Relaxed structures: P4/nmm LiOH(001) on R-3c LaAlO3(01-12)

5 cells of LiOH(001) on 2 of LaAlO3(01-12), with [2-10] along [2-201]; the film is strained by −3.5% and −3.6% in the plane and +3.2% along its normal. The learned potential PET-MAD placed the film on the substrate, for up to three pairs of terminations. DFT then relaxed up to 6 Å on each side of the interface, with the rest of the substrate held and the rest of the film rigid, and the same atoms of each slab alone.

The interface (20 Al, 50 H, 20 La, 50 Li and 110 O atoms), relaxed in r2SCAN+rVV10:
250
Lattice="5.3394 5.3496 0 -5.3394 5.3496 0 0 0 53.76" pbc="T T F"
O -0.032 0.325 6.696
O -0.032 5.674 6.696
La -0.033 2.429 6.969
La -0.033 7.779 6.969
O -1.373 3.921 8.479
O 1.272 3.896 8.489
Al -0.04 5.266 8.489
O 1.272 9.245 8.489
O -1.373 9.271 8.479
Al -0.04 10.616 8.489
O -1.364 1.41 8.732
O 1.316 1.389 8.73
O 1.316 6.739 8.73
O -1.364 6.76 8.732
Al -2.706 2.71 8.813
Al 2.634 2.71 8.813
La -2.716 5.379 10.429
La 2.624 5.379 10.429
O -0.031 5.194 10.46
O -0.031 10.543 10.46
La -0.044 2.684 10.554
O -2.698 2.849 10.582
O 2.642 2.849 10.582
La -0.044 8.033 10.554
O 1.229 1.413 12.302
O -1.441 6.612 12.302
O 3.899 6.612 12.302
O 1.229 6.762 12.302
Al 2.639 2.675 12.408
Al -0.031 5.35 12.408
Al 5.309 5.35 12.408
Al 2.639 8.024 12.408
O -1.29 3.937 12.514
O -3.96 4.087 12.514
O 1.38 4.087 12.514
O -1.29 9.287 12.514
O -0.025 0.15 14.298
La -0.025 2.675 14.298
La -2.695 5.35 14.298
La 2.644 5.35 14.298
O -0.025 5.5 14.298
O -2.695 7.874 14.298
O 2.644 7.874 14.298
La -0.025 8.024 14.298
O 1.239 3.937 16.081
O -1.431 4.087 16.081
O 3.909 4.087 16.081
O 1.239 9.287 16.081
Al 2.649 2.675 16.187
Al -0.02 5.35 16.187
Al 5.319 5.35 16.187
Al 2.649 8.024 16.187
O -1.28 1.413 16.294
O -3.949 6.612 16.294
O 1.39 6.612 16.294
O -1.28 6.762 16.294
La -0.015 2.675 18.077
O -2.685 2.825 18.077
O 2.654 2.825 18.077
O -0.015 5.199 18.077
La -2.685 5.35 18.077
La 2.654 5.35 18.077
La -0.015 8.024 18.077
O -0.015 10.549 18.077
O 1.249 1.413 19.86
Al 2.655 2.677 19.945
O -1.42 6.612 19.86
O 3.919 6.612 19.86
O 1.249 6.762 19.86
Al 2.663 8.026 19.945
Al -0.01 5.347 19.97
Al 5.329 5.356 19.979
O -1.273 3.944 20.06
O -3.944 4.096 20.095
O 1.402 4.096 20.069
O -1.271 9.298 20.086
La 0 2.678 21.835
O -2.722 7.872 21.793
O 2.695 7.872 21.796
La 0.002 8.025 21.827
O -0.008 0.164 21.943
La -2.673 5.338 21.95
La 2.672 5.334 21.949
O -0.009 5.467 21.877
Al -2.654 2.662 23.568
Al 2.652 2.663 23.566
O -1.352 3.981 23.648
O 1.327 3.97 23.652
O -1.329 6.777 23.748
O -1.352 9.302 23.674
O 1.319 9.277 23.688
Al -0.009 5.362 23.776
O 1.356 6.744 23.774
Al -0.009 0.02 23.891
O 1.327 1.44 23.973
O -1.316 1.458 23.974
La 0.016 7.872 25.408
La 0.015 2.878 25.516
O -0.06 5.356 25.6
O -0.029 10.341 25.708
H -0.059 0.367 26.388
H -1.698 5.592 26.599
H 2.348 7.079 26.724
H 0.676 4.941 26.879
H -1.154 9.507 26.875
O 1.916 7.668 27.359
O -0.195 1.57 27.491
O -2.134 5.699 27.466
O -1.184 8.827 27.579
O 0.94 4.476 27.739
Li -3.835 6.254 28.146
Li -2.786 4.076 28.165
Li -1.742 1.928 28.492
Li 4.738 5.268 28.523
Li -1.719 7.237 28.46
Li 2.552 4.002 28.554
Li -0.683 5.105 28.601
Li 1.455 6.11 28.59
Li 0.413 8.351 28.567
Li 0.364 2.941 28.693
O -4.304 4.63 29.175
O 2.042 2.363 29.38
O -1.347 3.524 29.389
O 3.103 5.672 29.392
O -0.116 6.766 29.418
H -4.108 4.738 30.109
H 2.088 2.193 30.324
H -1.566 3.522 30.324
H 3.122 5.682 30.352
H -0.144 6.798 30.377
H -0.129 1.389 30.885
H 0.942 4.507 30.887
H -2.183 5.642 30.887
H 1.969 7.734 30.886
H -1.218 8.87 30.885
O -0.124 1.356 31.844
O 0.944 4.566 31.844
O -2.259 5.635 31.844
O 2.012 7.775 31.844
O -1.191 8.845 31.844
Li -1.726 1.889 32.737
Li 0.41 2.961 32.736
Li -2.793 4.031 32.736
Li 2.546 4.029 32.737
Li -0.658 5.099 32.737
Li 4.682 5.101 32.736
Li -3.861 6.169 32.737
Li 1.478 6.171 32.736
Li -1.725 7.241 32.736
Li 0.41 8.309 32.737
O 2.012 2.424 33.63
O -1.192 3.494 33.63
O -4.396 4.564 33.63
O 3.079 5.634 33.63
O -0.124 6.704 33.63
H 2.013 2.425 34.593
H -1.191 3.495 34.593
H -4.395 4.565 34.593
H 3.081 5.635 34.593
H -0.123 6.705 34.593
H -0.123 1.357 35.099
H 0.945 4.566 35.099
H -2.258 5.636 35.099
H 2.013 7.776 35.099
H -1.191 8.846 35.099
O -0.124 1.356 36.063
O 0.944 4.566 36.063
O -2.259 5.635 36.063
O 2.012 7.775 36.063
O -1.191 8.845 36.063
Li -1.726 1.889 36.955
Li 0.41 2.961 36.955
Li -2.793 4.031 36.955
Li 2.546 4.029 36.955
Li -0.658 5.099 36.955
Li 4.682 5.101 36.955
Li -3.861 6.169 36.955
Li 1.478 6.171 36.955
Li -1.725 7.241 36.955
Li 0.41 8.309 36.955
O 2.012 2.424 37.848
O -1.192 3.494 37.848
O -4.396 4.564 37.848
O 3.079 5.634 37.848
O -0.124 6.704 37.848
H 2.013 2.425 38.812
H -1.191 3.495 38.812
H -4.395 4.565 38.812
H 3.081 5.635 38.812
H -0.123 6.705 38.812
H -0.123 1.357 39.317
H 0.945 4.566 39.317
H -2.258 5.636 39.317
H 2.013 7.776 39.317
H -1.191 8.846 39.317
O -0.124 1.356 40.281
O 0.944 4.566 40.281
O -2.259 5.635 40.281
O 2.012 7.775 40.281
O -1.191 8.845 40.281
Li -1.726 1.889 41.174
Li 0.41 2.961 41.173
Li -2.793 4.031 41.173
Li 2.546 4.029 41.174
Li -0.658 5.099 41.174
Li 4.682 5.101 41.173
Li -3.861 6.169 41.174
Li 1.478 6.171 41.173
Li -1.725 7.241 41.173
Li 0.41 8.309 41.174
O 2.012 2.424 42.066
O -1.192 3.494 42.066
O -4.396 4.564 42.066
O 3.079 5.634 42.066
O -0.124 6.704 42.066
H 2.007 2.42 43.026
H -1.197 3.49 43.026
H -4.4 4.56 43.026
H 3.075 5.63 43.026
H -0.129 6.7 43.026
H -0.139 1.361 43.529
H 0.928 4.571 43.529
H -2.275 5.641 43.529
H 1.996 7.781 43.529
H -1.207 8.851 43.529
O -0.129 1.369 44.488
O 0.939 4.579 44.488
O -2.265 5.648 44.488
O 2.007 7.788 44.488
O -1.197 8.858 44.488
Li -1.733 1.902 45.382
Li 0.404 2.974 45.381
Li -2.799 4.044 45.381
Li 2.538 4.042 45.382
Li -0.665 5.112 45.382
Li 4.676 5.114 45.381
Li -3.869 6.181 45.382
Li 1.472 6.184 45.381
Li -1.731 7.254 45.381
Li 0.402 8.321 45.382
O 2.006 2.437 46.269
O -1.198 3.506 46.269
O -4.401 4.576 46.269
O 3.074 5.646 46.269
O -0.13 6.716 46.269
H 2.005 2.43 47.224
H -1.198 3.5 47.224
H -4.402 4.57 47.224
H 3.073 5.64 47.224
H -0.13 6.71 47.224

The strained slab of P4/nmm LiOH(001) alone (50 H, 50 Li and 50 O atoms), relaxed in r2SCAN+rVV10:
150
Lattice="5.3394 5.3496 0 -5.3394 5.3496 0 0 0 33.6" pbc="T T F"
H -0.138 1.331 6.509
H 0.943 4.541 6.508
H -2.271 5.61 6.508
H 2.007 7.756 6.51
H -1.204 8.826 6.511
O -0.135 1.334 7.465
O 0.937 4.544 7.464
O -2.269 5.613 7.464
O 2.004 7.755 7.466
O -1.202 8.825 7.467
Li 0.402 2.939 8.348
Li -0.666 5.08 8.349
Li 1.469 6.15 8.349
Li -1.736 7.218 8.349
Li -1.734 1.871 8.355
Li -2.802 4.01 8.353
Li 2.537 4.01 8.357
Li 4.671 5.08 8.353
Li -3.871 6.149 8.351
Li 0.401 8.291 8.352
O 2.003 2.404 9.246
O -1.198 3.476 9.246
O -4.404 4.545 9.247
O 3.071 5.616 9.248
O -0.132 6.684 9.244
H 1.994 2.395 10.206
H -1.202 3.474 10.206
H -4.412 4.542 10.207
H 3.062 5.613 10.208
H -0.14 6.678 10.204
H -0.139 1.329 10.73
H 0.932 4.539 10.73
H -2.273 5.608 10.73
H 1.998 7.751 10.73
H -1.206 8.818 10.73
O -0.131 1.334 11.689
O 0.937 4.543 11.689
O -2.266 5.613 11.689
O 2.005 7.753 11.689
O -1.199 8.823 11.689
Li -1.733 1.867 12.582
Li 0.403 2.939 12.582
Li -2.8 4.009 12.582
Li 2.539 4.007 12.582
Li -0.665 5.077 12.582
Li 4.675 5.079 12.582
Li -3.869 6.147 12.582
Li 1.471 6.149 12.582
Li -1.733 7.219 12.582
Li 0.403 8.287 12.582
O 2.004 2.402 13.475
O -1.199 3.472 13.475
O -4.403 4.542 13.475
O 3.072 5.612 13.475
O -0.131 6.682 13.475
H 2.006 2.403 14.438
H -1.198 3.473 14.438
H -4.402 4.543 14.438
H 3.073 5.613 14.438
H -0.13 6.683 14.438
H -0.13 1.335 14.944
H 0.938 4.544 14.944
H -2.265 5.614 14.944
H 2.006 7.754 14.944
H -1.198 8.824 14.944
O -0.131 1.334 15.908
O 0.937 4.543 15.908
O -2.266 5.613 15.908
O 2.005 7.753 15.908
O -1.199 8.823 15.908
Li -1.733 1.867 16.8
Li 0.403 2.939 16.8
Li -2.8 4.009 16.8
Li 2.539 4.007 16.8
Li -0.665 5.077 16.8
Li 4.675 5.079 16.8
Li -3.869 6.147 16.8
Li 1.471 6.149 16.8
Li -1.733 7.219 16.8
Li 0.403 8.287 16.8
O 2.004 2.402 17.693
O -1.199 3.472 17.693
O -4.403 4.542 17.693
O 3.072 5.612 17.693
O -0.131 6.682 17.693
H 2.006 2.403 18.657
H -1.198 3.473 18.657
H -4.402 4.543 18.657
H 3.073 5.613 18.657
H -0.13 6.683 18.657
H -0.13 1.335 19.162
H 0.938 4.544 19.162
H -2.265 5.614 19.162
H 2.006 7.754 19.162
H -1.198 8.824 19.162
O -0.131 1.334 20.126
O 0.937 4.543 20.126
O -2.266 5.613 20.126
O 2.005 7.753 20.126
O -1.199 8.823 20.126
Li -1.733 1.867 21.019
Li 0.403 2.939 21.018
Li -2.8 4.009 21.018
Li 2.539 4.007 21.019
Li -0.665 5.077 21.019
Li 4.675 5.079 21.018
Li -3.869 6.147 21.019
Li 1.471 6.149 21.018
Li -1.733 7.219 21.018
Li 0.403 8.287 21.019
O 2.004 2.402 21.912
O -1.199 3.472 21.912
O -4.403 4.542 21.912
O 3.072 5.612 21.912
O -0.131 6.682 21.912
H 2 2.398 22.871
H -1.204 3.468 22.871
H -4.407 4.538 22.871
H 3.068 5.608 22.871
H -0.136 6.678 22.871
H -0.147 1.339 23.374
H 0.921 4.549 23.374
H -2.282 5.619 23.374
H 1.989 7.759 23.374
H -1.215 8.829 23.374
O -0.136 1.347 24.333
O 0.932 4.556 24.333
O -2.272 5.626 24.333
O 2 7.766 24.333
O -1.204 8.836 24.333
Li -1.741 1.88 25.227
Li 0.397 2.952 25.226
Li -2.806 4.022 25.226
Li 2.531 4.02 25.227
Li -0.673 5.089 25.227
Li 4.669 5.092 25.226
Li -3.876 6.159 25.227
Li 1.465 6.162 25.226
Li -1.739 7.232 25.226
Li 0.395 8.299 25.227
O 1.999 2.414 26.114
O -1.205 3.484 26.114
O -4.408 4.554 26.114
O 3.067 5.624 26.114
O -0.137 6.694 26.114
H 1.998 2.408 27.069
H -1.205 3.478 27.069
H -4.409 4.548 27.069
H 3.066 5.618 27.069
H -0.138 6.688 27.069
